Relaxed structures: Fm-3m NaBr(100) on P42/mnm SnO2(100)

5 cells of NaBr(100) on 6 of SnO2(100), with [031] along [010]; the film is strained by +3.2% and +2.1% in the plane and −0.8% along its normal. The learned potential PET-MAD placed the film on the substrate, for up to three pairs of terminations. DFT then relaxed up to 6 Å on each side of the interface, with the rest of the substrate held and the rest of the film rigid, and the same atoms of each slab alone.

The interface (35 Br, 35 Na, 96 O and 48 Sn atoms), relaxed in r2SCAN+rVV10:
214
Lattice="0 9.5039 0 -9.6145 0 0 0 0 51.84" pbc="T T F"
O -6.41 1.725 6.514
O -3.206 1.725 6.514
O -0.001 1.725 6.514
O -6.41 6.477 6.514
O -3.206 6.477 6.514
O -0.001 6.477 6.514
Sn -8.013 2.321 7.548
Sn -4.808 2.321 7.548
Sn -1.603 2.321 7.548
Sn -8.013 7.073 7.548
Sn -4.808 7.073 7.548
Sn -1.603 7.073 7.548
O -6.41 3.425 8.407
O -3.205 3.425 8.407
O 0 3.425 8.407
O -6.41 8.177 8.407
O -3.205 8.177 8.407
O 0 8.177 8.407
O -8.013 0.973 9.065
O -4.809 0.973 9.065
O -1.604 0.973 9.065
O -8.013 5.725 9.065
O -4.809 5.725 9.065
O -1.604 5.725 9.065
Sn -6.411 0.005 9.95
Sn -3.206 0.005 9.95
Sn -0.001 0.005 9.95
Sn -6.411 4.757 9.95
Sn -3.206 4.757 9.95
Sn -0.001 4.757 9.95
O -8.013 3.822 10.858
O -4.809 3.822 10.858
O -1.604 3.822 10.858
O -8.013 8.574 10.858
O -4.809 8.574 10.858
O -1.604 8.574 10.858
O -6.41 1.451 11.409
O -3.205 1.451 11.409
O 0 1.451 11.409
O -6.41 6.203 11.409
O -3.205 6.203 11.409
O 0 6.203 11.409
Sn -8.012 2.376 12.322
Sn -4.807 2.376 12.322
Sn -1.602 2.376 12.322
Sn -8.012 7.128 12.322
Sn -4.807 7.128 12.322
Sn -1.602 7.128 12.322
O -6.41 3.3 13.245
O -3.205 3.3 13.245
O 0 3.3 13.245
O -6.41 8.052 13.245
O -3.205 8.052 13.245
O 0 8.052 13.245
O -8.012 0.923 13.774
O -4.807 0.923 13.774
O -1.602 0.923 13.774
O -8.012 5.676 13.774
O -4.807 5.676 13.774
O -1.602 5.676 13.774
Sn -6.41 0 14.698
Sn -3.205 0 14.698
Sn 0 0 14.698
Sn -6.41 4.752 14.698
Sn -3.205 4.752 14.698
Sn 0 4.752 14.698
O -8.012 3.828 15.621
O -4.807 3.828 15.621
O -1.602 3.828 15.621
O -8.012 8.58 15.621
O -4.807 8.58 15.621
O -1.602 8.58 15.621
O -6.41 1.452 16.15
O -3.205 1.452 16.15
O 0 1.452 16.15
O -6.41 6.204 16.15
O -3.205 6.204 16.15
O 0 6.204 16.15
Sn -8.012 2.376 17.074
Sn -4.807 2.376 17.074
Sn -1.602 2.376 17.074
Sn -8.012 7.128 17.074
Sn -4.807 7.128 17.074
Sn -1.602 7.128 17.074
O -6.41 3.3 17.997
O -3.205 3.3 17.997
O 0 3.3 17.997
O -6.41 8.052 17.997
O -3.205 8.052 17.997
O 0 8.052 17.997
O -8.012 0.923 18.526
O -4.807 0.923 18.526
O -1.602 0.923 18.526
O -8.012 5.676 18.526
O -4.807 5.676 18.526
O -1.602 5.676 18.526
Sn -6.41 0 19.45
Sn -3.205 0 19.45
Sn 0 0 19.45
Sn -6.41 4.752 19.45
Sn -3.205 4.752 19.45
Sn 0 4.752 19.45
O -4.807 3.817 20.334
O -8.013 3.826 20.351
O -1.603 3.83 20.361
O -8.007 8.569 20.361
O -4.813 8.579 20.365
O -1.604 8.559 20.367
O -6.438 1.443 20.892
O -3.172 1.445 20.906
O -0.006 1.444 20.928
O -6.408 6.191 20.929
O -3.209 6.186 20.921
O -0.007 6.182 20.927
Sn -8.029 2.398 21.828
Sn -4.809 2.355 21.756
Sn -1.585 2.425 21.846
Sn -8.012 7.132 21.821
Sn -4.81 7.137 21.824
Sn -1.612 7.101 21.85
O -6.392 3.346 22.637
O -3.241 3.339 22.677
O -9.595 3.401 22.724
O -9.613 8.099 22.672
O -3.225 8.11 22.694
O -6.402 8.093 22.767
O -4.824 1.009 23.267
O -8.02 1.043 23.367
O -1.591 1.093 23.391
O -8.021 5.819 23.37
O -4.78 5.801 23.363
O -1.635 5.775 23.433
Sn -6.412 4.713 24.104
Sn -3.208 4.604 24.241
Sn -0.013 9.418 24.181
Sn -6.42 9.5 24.241
Sn -3.203 9.494 24.161
Sn -9.606 4.737 24.346
O -1.61 3.781 25.124
O -1.631 8.652 25.052
O -7.919 3.985 25.179
O -4.876 4.058 25.218
O -8.033 8.816 25.246
O -4.777 9.15 25.379
Br -0.125 6.11 26.713
Na -0.877 2.972 27.407
Na -6.19 4.348 27.455
Na -4.668 0.625 27.648
Br -7.378 1.752 27.551
Na -8.367 8.563 27.557
Br -5.719 7.23 27.675
Na -2.802 6.869 27.781
Br -1.769 0.209 27.868
Br -3.439 3.935 27.942
Br -8.472 8.461 30.541
Br -4.654 0.86 30.604
Na -7.492 1.829 30.551
Br -0.673 2.89 30.575
Br -6.577 4.659 30.561
Br -2.623 6.675 30.642
Na -5.598 7.483 30.592
Na -1.713 0.054 30.67
Na -3.634 3.746 30.686
Na -9.393 5.665 30.683
Na -4.601 0.908 33.536
Br -7.485 1.858 33.536
Na -0.755 2.808 33.536
Br -3.64 3.759 33.536
Na -6.524 4.709 33.536
Br -9.408 5.66 33.536
Na -2.678 6.61 33.536
Br -5.562 7.56 33.536
Na -8.447 8.511 33.536
Br -1.717 9.461 33.536
Br -4.601 0.908 36.457
Na -7.485 1.858 36.457
Br -0.755 2.808 36.457
Na -3.64 3.759 36.457
Br -6.524 4.709 36.457
Na -9.408 5.66 36.457
Br -2.678 6.61 36.457
Na -5.562 7.56 36.457
Br -8.447 8.511 36.457
Na -1.717 9.461 36.457
Na -4.601 0.908 39.378
Br -7.485 1.858 39.378
Na -0.755 2.808 39.378
Br -3.64 3.759 39.378
Na -6.524 4.709 39.378
Br -9.408 5.66 39.378
Na -2.678 6.61 39.378
Br -5.562 7.56 39.378
Na -8.447 8.511 39.378
Br -1.717 9.461 39.378
Br -4.601 0.904 42.286
Na -7.472 1.862 42.322
Br -0.756 2.805 42.286
Na -3.626 3.762 42.322
Br -6.524 4.705 42.286
Na -9.395 5.663 42.322
Br -2.679 6.606 42.286
Na -5.549 7.564 42.322
Br -8.447 8.507 42.286
Na -1.703 9.465 42.322
Na -4.594 0.905 45.16
Na -0.749 2.805 45.16
Na -6.517 4.706 45.16
Na -2.671 6.607 45.16
Na -8.44 8.508 45.16
Br -7.481 1.852 45.28
Br -3.635 3.753 45.28
Br -9.404 5.653 45.28
Br -5.558 7.554 45.28
Br -1.713 9.455 45.28

The strained slab of Fm-3m NaBr(100) alone (35 Br and 35 Na atoms), relaxed in r2SCAN+rVV10:
70
Lattice="0 9.5039 0 -9.6145 0 0 0 0 30.72" pbc="T T F"
Br -7.499 1.874 6.541
Br -3.657 3.77 6.54
Br -9.421 5.672 6.538
Br -5.582 7.574 6.545
Br -1.732 9.475 6.534
Na -4.612 0.921 6.665
Na -0.761 2.82 6.663
Na -6.532 4.721 6.661
Na -2.687 6.622 6.658
Na -8.456 8.526 6.658
Br -4.623 0.921 9.531
Na -7.501 1.868 9.489
Br -0.776 2.821 9.53
Na -3.656 3.777 9.496
Br -6.55 4.725 9.534
Na -9.409 5.669 9.488
Br -2.696 6.624 9.529
Na -5.576 7.579 9.493
Br -8.468 8.524 9.53
Na -1.733 9.472 9.495
Na -4.623 0.927 12.442
Br -7.507 1.877 12.442
Na -0.777 2.828 12.442
Br -3.661 3.778 12.442
Na -6.546 4.729 12.442
Br -9.43 5.679 12.442
Na -2.7 6.629 12.442
Br -5.584 7.58 12.442
Na -8.469 8.53 12.442
Br -1.738 9.48 12.442
Br -4.623 0.927 15.363
Na -7.507 1.877 15.363
Br -0.777 2.828 15.363
Na -3.661 3.778 15.363
Br -6.546 4.729 15.363
Na -9.43 5.679 15.363
Br -2.7 6.629 15.363
Na -5.584 7.58 15.363
Br -8.469 8.53 15.363
Na -1.738 9.48 15.363
Na -4.623 0.927 18.284
Br -7.507 1.877 18.284
Na -0.777 2.828 18.284
Br -3.661 3.778 18.284
Na -6.546 4.729 18.284
Br -9.43 5.679 18.284
Na -2.7 6.629 18.284
Br -5.584 7.58 18.284
Na -8.469 8.53 18.284
Br -1.738 9.48 18.284
Br -4.623 0.923 21.192
Na -7.493 1.881 21.227
Br -0.777 2.824 21.192
Na -3.648 3.782 21.227
Br -6.546 4.725 21.192
Na -9.416 5.682 21.227
Br -2.7 6.626 21.192
Na -5.57 7.583 21.227
Br -8.469 8.526 21.192
Na -1.725 9.484 21.227
Na -4.616 0.924 24.065
Na -0.77 2.825 24.065
Na -6.539 4.726 24.065
Na -2.693 6.626 24.065
Na -8.462 8.527 24.065
Br -7.503 1.871 24.186
Br -3.657 3.772 24.186
Br -9.426 5.673 24.186
Br -5.58 7.574 24.186
Br -1.734 9.474 24.186
